Relaxed crystal structures

LaAg7Al5 (Imm2), relaxed in r2SCAN:
{"group": "Imm2", "cell": {"a": 5.376, "b": 9.38, "c": 9.26}, "sites": [["La", "2a", 0, 0, 0], ["Ag", "2a", 0, 0, 0.34], ["Ag", "2a", 0, 0, 0.65], ["Ag", "2b", 0, 0.5, 0.2756], ["Ag", "4d", 0, 0.2887, 0.5048], ["Ag", "4d", 0, 0.3473, 0.9945], ["Al", "2b", 0, 0.5, 0.7279], ["Al", "8e", 0.2483, 0.2541, 0.2509]]}

LaAlB4 (Pbam), relaxed in r2SCAN:
{"group": "Pbam", "cell": {"a": 6.127, "b": 11.862, "c": 3.749}, "sites": [["La", "4g", 0.1257, 0.15, 0], ["Al", "4g", 0.1347, 0.4108, 0], ["B", "4h", 0.2834, 0.3139, 0.5], ["B", "4h", 0.3612, 0.4686, 0.5], ["B", "4h", 0.3894, 0.045, 0.5], ["B", "4h", 0.4719, 0.1895, 0.5]]}

La2Al2B9 (I4/mmm), relaxed in r2SCAN:
{"group": "I4/mmm", "cell": {"a": 4.183, "c": 36.306}, "sites": [["La", "4e", 0, 0, 0.442], ["La", "4e", 0, 0, 0.3328], ["B", "4e", 0, 0, 0.0342], ["B", "4e", 0, 0, 0.08], ["B", "4e", 0, 0, 0.1491], ["B", "8i", 0.2995, 0, 0], ["B", "16n", 0, 0.2999, 0.1144], ["Al", "4e", 0, 0, 0.2072], ["Al", "4d", 0, 0.5, 0.25]]}

La2Al2B9 (I4/mmm), relaxed in PBEsol:
{"group": "I4/mmm", "cell": {"a": 4.156, "c": 36.154}, "sites": [["La", "4e", 0, 0, 0.4421], ["La", "4e", 0, 0, 0.3339], ["B", "4e", 0, 0, 0.0342], ["B", "4e", 0, 0, 0.0799], ["B", "4e", 0, 0, 0.149], ["B", "8i", 0.3, 0, 0], ["B", "16n", 0, 0.3004, 0.1142], ["Al", "4e", 0, 0, 0.2068], ["Al", "4d", 0, 0.5, 0.25]]}

La7Al4B36 (I4/mmm), relaxed in r2SCAN:
{"group": "I4/mmm", "cell": {"a": 4.169, "c": 61.244}, "sites": [["La", "2b", 0, 0, 0.5], ["La", "4e", 0, 0, 0.4324], ["La", "4e", 0, 0, 0.3641], ["La", "4e", 0, 0, 0.2992], ["B", "4e", 0, 0, 0.0136], ["B", "4e", 0, 0, 0.0542], ["B", "4e", 0, 0, 0.0814], ["B", "4e", 0, 0, 0.122], ["B", "4e", 0, 0, 0.1491], ["B", "4e", 0, 0, 0.1901], ["B", "16n", 0, 0.2999, 0.0339], ["B", "16n", 0, 0.2997, 0.1017], ["B", "16n", 0, 0.3, 0.1695], ["Al", "4e", 0, 0, 0.2246], ["Al", "4d", 0, 0.5, 0.25]]}

La2AlB10 (I-4m2), relaxed in r2SCAN:
{"group": "I-4m2", "cell": {"a": 4.166, "c": 52.66}, "sites": [["La", "4e", 0, 0, 0.4606], ["La", "4e", 0, 0, 0.3813], ["La", "4e", 0, 0, 0.3058], ["B", "4e", 0, 0, 0.0236], ["B", "4e", 0, 0, 0.0552], ["B", "4e", 0, 0, 0.1025], ["B", "4e", 0, 0, 0.1341], ["B", "4e", 0, 0, 0.1822], ["B", "8i", 0.2999, 0, 0], ["B", "8i", 0.2998, 0, 0.0788], ["B", "8i", 0.2998, 0, 0.9211], ["B", "8i", 0.2997, 0, 0.1577], ["B", "8i", 0.2994, 0, 0.8421], ["Al", "4e", 0, 0, 0.2231], ["Al", "2c", 0, 0.5, 0.25]]}

La11AgAl6B60 (P4/mmm), relaxed in r2SCAN:
{"group": "P4/mmm", "cell": {"a": 4.159, "c": 50.576}, "sites": [["La", "1c", 0.5, 0.5, 0], ["La", "2h", 0.5, 0.5, 0.0821], ["La", "2h", 0.5, 0.5, 0.1643], ["La", "2h", 0.5, 0.5, 0.2461], ["La", "2h", 0.5, 0.5, 0.3291], ["La", "2h", 0.5, 0.5, 0.4074], ["B", "2g", 0, 0, 0.0164], ["B", "2g", 0, 0, 0.0657], ["B", "2g", 0, 0, 0.0985], ["B", "2g", 0, 0, 0.1478], ["B", "2g", 0, 0, 0.1807], ["B", "2g", 0, 0, 0.2299], ["B", "2g", 0, 0, 0.2628], ["B", "2g", 0, 0, 0.312], ["B", "2g", 0, 0, 0.3449], ["B", "2g", 0, 0, 0.3946], ["B", "8s", 0.3, 0, 0.0411], ["B", "8s", 0.3, 0, 0.1232], ["B", "8s", 0.3, 0, 0.2053], ["B", "8s", 0.2998, 0, 0.2874], ["B", "8s", 0.3002, 0, 0.3696], ["Al", "2g", 0, 0, 0.4368], ["Al", "4i", 0, 0.5, 0.4682], ["Ag", "1d", 0.5, 0.5, 0.5]]}

La11AgAl6B60 (P4/mmm), relaxed in PBEsol:
{"group": "P4/mmm", "cell": {"a": 4.135, "c": 50.356}, "sites": [["La", "1c", 0.5, 0.5, 0], ["La", "2h", 0.5, 0.5, 0.082], ["La", "2h", 0.5, 0.5, 0.1641], ["La", "2h", 0.5, 0.5, 0.2458], ["La", "2h", 0.5, 0.5, 0.3287], ["La", "2h", 0.5, 0.5, 0.4063], ["B", "2g", 0, 0, 0.0164], ["B", "2g", 0, 0, 0.0656], ["B", "2g", 0, 0, 0.0984], ["B", "2g", 0, 0, 0.1477], ["B", "2g", 0, 0, 0.1804], ["B", "2g", 0, 0, 0.2297], ["B", "2g", 0, 0, 0.2625], ["B", "2g", 0, 0, 0.3117], ["B", "2g", 0, 0, 0.3445], ["B", "2g", 0, 0, 0.3942], ["B", "8s", 0.3003, 0, 0.041], ["B", "8s", 0.3003, 0, 0.123], ["B", "8s", 0.3004, 0, 0.205], ["B", "8s", 0.3002, 0, 0.2871], ["B", "8s", 0.3005, 0, 0.3692], ["Al", "2g", 0, 0, 0.4363], ["Al", "4i", 0, 0.5, 0.4679], ["Ag", "1d", 0.5, 0.5, 0.5]]}

La2AgAlB9 (I4/mmm), relaxed in r2SCAN:
{"group": "I4/mmm", "cell": {"a": 4.148, "c": 37.364}, "sites": [["La", "4e", 0, 0, 0.4439], ["La", "4e", 0, 0, 0.3359], ["B", "4e", 0, 0, 0.0334], ["B", "4e", 0, 0, 0.0779], ["B", "4e", 0, 0, 0.1455], ["B", "8i", 0.2997, 0, 0], ["B", "16n", 0, 0.2994, 0.1115], ["Ag", "4e", 0, 0, 0.2052], ["Al", "4d", 0, 0.5, 0.25]]}

La11AgAl6B60 (Pmm2), relaxed in r2SCAN:
{"group": "Pmm2", "cell": {"a": 4.16, "b": 4.159, "c": 50.725}, "sites": [["La", "1d", 0.5, 0.5, 0], ["La", "1d", 0.5, 0.5, 0.0819], ["La", "1d", 0.5, 0.5, 0.1637], ["La", "1d", 0.5, 0.5, 0.2455], ["La", "1d", 0.5, 0.5, 0.3279], ["La", "1d", 0.5, 0.5, 0.4061], ["La", "1d", 0.5, 0.5, 0.9181], ["La", "1d", 0.5, 0.5, 0.8363], ["La", "1d", 0.5, 0.5, 0.7546], ["La", "1d", 0.5, 0.5, 0.672], ["La", "1d", 0.5, 0.5, 0.5943], ["B", "1a", 0, 0, 0.0164], ["B", "1a", 0, 0, 0.0655], ["B", "1a", 0, 0, 0.0982], ["B", "1a", 0, 0, 0.1473], ["B", "1a", 0, 0, 0.1801], ["B", "1a", 0, 0, 0.2292], ["B", "1a", 0, 0, 0.262], ["B", "1a", 0, 0, 0.3111], ["B", "1a", 0, 0, 0.3438], ["B", "1a", 0, 0, 0.3935], ["B", "1a", 0, 0, 0.9836], ["B", "1a", 0, 0, 0.9345], ["B", "1a", 0, 0, 0.9018], ["B", "1a", 0, 0, 0.8527], ["B", "1a", 0, 0, 0.8199], ["B", "1a", 0, 0, 0.7708], ["B", "1a", 0, 0, 0.738], ["B", "1a", 0, 0, 0.689], ["B", "1a", 0, 0, 0.6562], ["B", "1a", 0, 0, 0.6066], ["B", "2e", 0.2999, 0, 0.0409], ["B", "2e", 0.2999, 0, 0.1228], ["B", "2e", 0.2999, 0, 0.2046], ["B", "2e", 0.2998, 0, 0.2865], ["B", "2e", 0.2998, 0, 0.3685], ["B", "2e", 0.2999, 0, 0.9591], ["B", "2e", 0.2999, 0, 0.8772], ["B", "2e", 0.2999, 0, 0.7954], ["B", "2e", 0.2998, 0, 0.7135], ["B", "2e", 0.3001, 0, 0.6316], ["B", "2g", 0, 0.2999, 0.0409], ["B", "2g", 0, 0.3, 0.1228], ["B", "2g", 0, 0.3, 0.2046], ["B", "2g", 0, 0.2998, 0.2865], ["B", "2g", 0, 0.2999, 0.3684], ["B", "2g", 0, 0.3, 0.9591], ["B", "2g", 0, 0.3, 0.8772], ["B", "2g", 0, 0.2999, 0.7954], ["B", "2g", 0, 0.2998, 0.7135], ["B", "2g", 0, 0.3001, 0.6316], ["Al", "1a", 0, 0, 0.4357], ["Al", "1a", 0, 0, 0.5645], ["Ag", "1b", 0, 0.5, 0.4658], ["Al", "1c", 0.5, 0, 0.4662], ["Al", "1b", 0, 0.5, 0.5329], ["Al", "1c", 0.5, 0, 0.533], ["Al", "1d", 0.5, 0.5, 0.4997]]}
